Relaxed structures from a DFT study of Hf(NEt2)4 adsorbed on amorphous SiO2 with 4.1 Si-CH3 per nm²

They can include metastable forms and reference structures, such as a clean host or a free molecule. Learned potentials proposed many of the starting structures, and made any amorphous part.

A slab (C12H48O108Si58), relaxed in r2SCAN+rVV10 with the first 68 atoms held:
226
Lattice="16.9037 0 0 -0.0083 17.1644 0 0 0 28" pbc="T T F"
H 10.616 1.342 5
H 2.16 9.924 5
H 2.668 0.668 5.221
H 15.612 7.37 5.189
H 7.798 8.538 5.236
H 11.116 9.251 5.221
H 7.156 15.953 5.189
H 16.245 17.12 5.236
O 8.445 7.943 5.618
O 16.893 16.526 5.618
O 2.127 1.013 5.933
O 10.575 9.595 5.933
O 16.772 5.327 6.092
O 8.316 13.909 6.092
H 2.018 3.974 6.212
H 10.465 12.556 6.212
Si 10.798 1.415 6.449
Si 15.903 6.655 6.436
Si 2.342 9.997 6.449
Si 7.447 15.237 6.436
O 12.301 2.023 6.744
Si 9.534 8.569 6.654
O 3.845 10.605 6.744
Si 1.078 17.151 6.654
H 5.013 0.811 6.884
H 13.46 9.393 6.884
Si 1.007 4.649 7.027
Si 9.455 13.231 7.027
O 9.667 2.399 7.086
O 14.518 6.223 7.147
O 2.218 8.501 7.092
O 1.211 10.981 7.086
O 6.062 14.805 7.147
O 10.665 17.083 7.092
O 10.306 7.273 7.21
O 1.85 15.855 7.21
O 16.693 7.598 7.481
O 8.237 16.18 7.481
O 14.925 2.126 7.704
O 6.469 10.708 7.704
O 0.374 0.865 7.784
O 1.732 5.891 7.81
O 8.822 9.447 7.784
O 10.179 14.474 7.81
O 10.386 4.781 7.875
O 1.93 13.363 7.875
Si 13.327 1.973 8
O 0.263 3.551 7.951
Si 1.32 7.47 7.968
Si 4.871 10.555 8
O 8.71 12.133 7.951
Si 9.767 16.052 7.968
Si 16.445 2.143 8.301
Si 9.608 3.451 8.312
Si 10.825 6.255 8.346
Si 7.989 10.725 8.301
Si 1.152 12.034 8.312
Si 2.369 14.837 8.346
O 13.062 0.506 8.647
O 4.606 9.089 8.647
O 8.096 3.811 8.835
O 16.543 12.393 8.835
O 12.956 3.131 9.101
O 4.5 11.713 9.101
O 10.351 2.717 9.562
O 1.894 11.3 9.562
O 10.039 6.651 9.685
O 1.583 15.233 9.685
Si 5.171 0.887 8.335
Si 13.618 9.469 8.335
O 6.301 2.012 8.479
O 14.748 10.594 8.479
O 12.414 6.217 8.658
Si 14.001 6.535 8.666
O 3.958 14.799 8.658
Si 5.545 15.117 8.666
O 14.18 8.101 8.985
O 5.724 16.683 8.985
O 3.835 1.281 9.171
O 12.282 9.863 9.172
O 1.287 7.891 9.527
O 9.735 16.473 9.527
Si 7.008 2.905 9.594
Si 15.455 11.487 9.594
O 14.887 5.783 9.814
O 6.431 14.365 9.813
O 16.472 1.984 9.901
O 8.017 10.566 9.901
Si 13.231 0.087 10.203
Si 4.775 8.669 10.203
O 5.854 3.772 10.338
O 14.301 12.355 10.338
O 6.214 8.01 10.438
O 14.662 16.593 10.438
O 7.918 1.979 10.581
O 2.091 2.536 10.582
O 16.365 10.561 10.582
O 10.54 11.119 10.582
Si 3.278 1.432 10.688
Si 13.145 2.978 10.711
O 3.572 7.737 10.715
Si 11.725 10.014 10.688
Si 4.689 11.56 10.711
O 12.02 16.319 10.715
O 0.109 4.364 10.82
O 8.557 12.946 10.82
Si 9.479 2.345 10.916
Si 0.533 2.783 10.932
Si 1.022 10.928 10.916
Si 8.981 11.366 10.932
Si 15.475 4.878 11.026
Si 2.001 8.068 10.963
Si 7.019 13.46 11.025
Si 10.449 16.65 10.963
O 13.135 1.424 11.093
O 14.605 3.528 11.066
Si 10.099 7.363 11.131
O 4.679 10.006 11.093
O 6.149 12.11 11.066
Si 1.643 15.945 11.131
O 11.228 8.547 11.215
O 2.772 17.129 11.215
O 8.686 8.082 11.356
O 0.231 16.664 11.357
O 10.179 1.01 11.513
O 1.722 9.592 11.513
O 4.434 2.049 11.683
O 12.119 3.681 11.742
Si 7.145 7.869 11.748
O 12.882 10.63 11.683
O 3.664 12.264 11.743
Si 15.593 16.45 11.749
Si 5.207 3.49 11.806
O 9.373 3.664 11.847
Si 13.655 12.072 11.806
O 0.917 12.246 11.847
O 1.471 7.041 12.069
O 9.92 15.625 12.072
O 10.27 6.195 12.248
O 6.907 6.332 12.192
O 1.815 14.777 12.247
O 15.354 14.914 12.193
O 0.341 2.18 12.406
O 4.191 4.593 12.439
O 8.789 10.763 12.406
O 12.638 13.174 12.441
O 15.337 5.47 12.537
O 6.88 14.052 12.536
O 6.5 3.666 12.799
O 14.949 12.248 12.798
O 15.285 0.44 12.863
Si 9.717 4.823 12.931
O 6.829 9.022 12.863
Si 1.261 13.405 12.931
H 1.916 4.206 13.17
H 10.363 12.79 13.172
H 0.259 4.646 13.293
Si 6.909 5.175 13.324
H 8.707 13.236 13.291
Si 15.357 13.756 13.325
Si 12.177 3.578 13.404
Si 3.721 12.16 13.404
Si 16.158 1.69 13.504
Si 7.702 10.273 13.504
Si 1.719 6.579 13.623
Si 10.169 15.163 13.626
H 11.454 1.297 13.697
H 13.208 1.334 13.708
H 2.997 9.88 13.698
H 4.751 9.916 13.707
C 1.217 4.808 13.752
C 9.665 13.393 13.753
O 15.287 3.023 13.85
O 10.795 4.223 13.945
O 13.282 4.625 13.926
Si 14.891 4.616 13.892
O 8.419 5.11 13.865
O 6.831 11.606 13.85
O 2.34 12.805 13.945
O 4.826 13.207 13.927
Si 6.435 13.199 13.892
O 16.867 13.693 13.865
C 12.32 1.864 14.041
Si 4.229 5.187 13.999
O 3.328 6.535 13.999
C 3.864 10.446 14.041
Si 12.678 13.769 14.001
O 11.778 15.119 14.001
O 5.772 5.606 14.385
O 14.221 14.186 14.386
H 16.732 7.903 14.451
H 8.28 16.488 14.46
H 9.806 0.207 14.599
H 1.344 8.787 14.594
C 0.881 7.806 14.718
C 9.335 16.391 14.724
H 0.758 0.244 14.779
H 3.095 3.123 14.836
H 1.204 4.427 14.771
H 9.205 8.825 14.778
H 11.54 11.708 14.838
H 9.648 13.011 14.772
C 0.095 1.079 15.018
C 8.543 9.66 15.017
H 12.303 1.886 15.134
H 3.849 10.469 15.133
C 3.791 3.864 15.222
C 12.237 12.448 15.225
H 0.691 1.864 15.486
H 4.714 3.35 15.5
C 15.4 5.435 15.457
H 14.973 6.439 15.488
H 9.139 10.445 15.486
H 13.158 11.934 15.507
C 6.944 14.021 15.456
H 6.502 15.019 15.49
H 16.465 5.51 15.642
H 8.009 14.111 15.633
H 16.27 0.724 15.749
H 7.814 9.305 15.748
H 0.95 7.538 15.774
H 9.406 16.122 15.779
H 3.369 4.289 16.136
H 11.812 12.875 16.137
H 14.947 4.867 16.273
H 6.505 13.445 16.275

The free adsorbate (C16H40HfN4), relaxed in r2SCAN+rVV10:
61
C16H40HfN4
Hf 0.001 0.084 0.253
C -0.532 -0.294 -3.789
C -1.251 -0.023 -2.47
N -0.823 -0.86 -1.357
C -0.963 -2.292 -1.572
C -2.403 -2.752 -1.781
H 0.55 -0.241 -3.651
H -0.776 -1.28 -4.188
H -0.822 0.445 -4.539
H -1.07 1.024 -2.19
H -2.338 -0.101 -2.629
H -0.355 -2.623 -2.426
H -0.544 -2.803 -0.7
H -3.034 -2.434 -0.947
H -2.829 -2.34 -2.698
H -2.451 -3.84 -1.855
C 3.815 1.247 -0.943
C 2.39 0.848 -1.318
N 1.354 1.427 -0.47
C 1.333 2.88 -0.422
C 1.118 3.553 -1.775
H 4.536 0.688 -1.541
H 4.014 1.052 0.112
H 3.989 2.309 -1.123
H 2.224 1.093 -2.378
H 2.302 -0.247 -1.26
H 2.26 3.27 0.025
H 0.522 3.172 0.251
H 0.197 3.196 -2.241
H 1.941 3.354 -2.464
H 1.043 4.635 -1.655
C -3.888 0.613 1.1
C -2.732 1.455 0.562
N -1.446 1.19 1.192
C -1.376 1.697 2.551
C 0.028 1.615 3.131
H -3.678 -0.45 0.957
H -4.054 0.787 2.164
H -4.815 0.852 0.575
H -2.981 2.523 0.673
H -2.645 1.271 -0.513
H -2.065 1.16 3.222
H -1.71 2.748 2.559
H 0.741 2.166 2.512
H 0.054 2.041 4.135
H 0.371 0.579 3.197
C -1.244 -2.168 2.197
C 0.262 -2.376 2.147
N 0.943 -1.33 1.405
C 2.388 -1.375 1.571
C 3.065 -2.568 0.899
H -1.501 -1.239 2.709
H -1.728 -2.993 2.722
H -1.678 -2.127 1.192
H 0.652 -2.411 3.178
H 0.467 -3.367 1.715
H 2.639 -1.378 2.645
H 2.812 -0.452 1.165
H 4.15 -2.509 1.012
H 2.83 -2.588 -0.168
H 2.738 -3.515 1.333
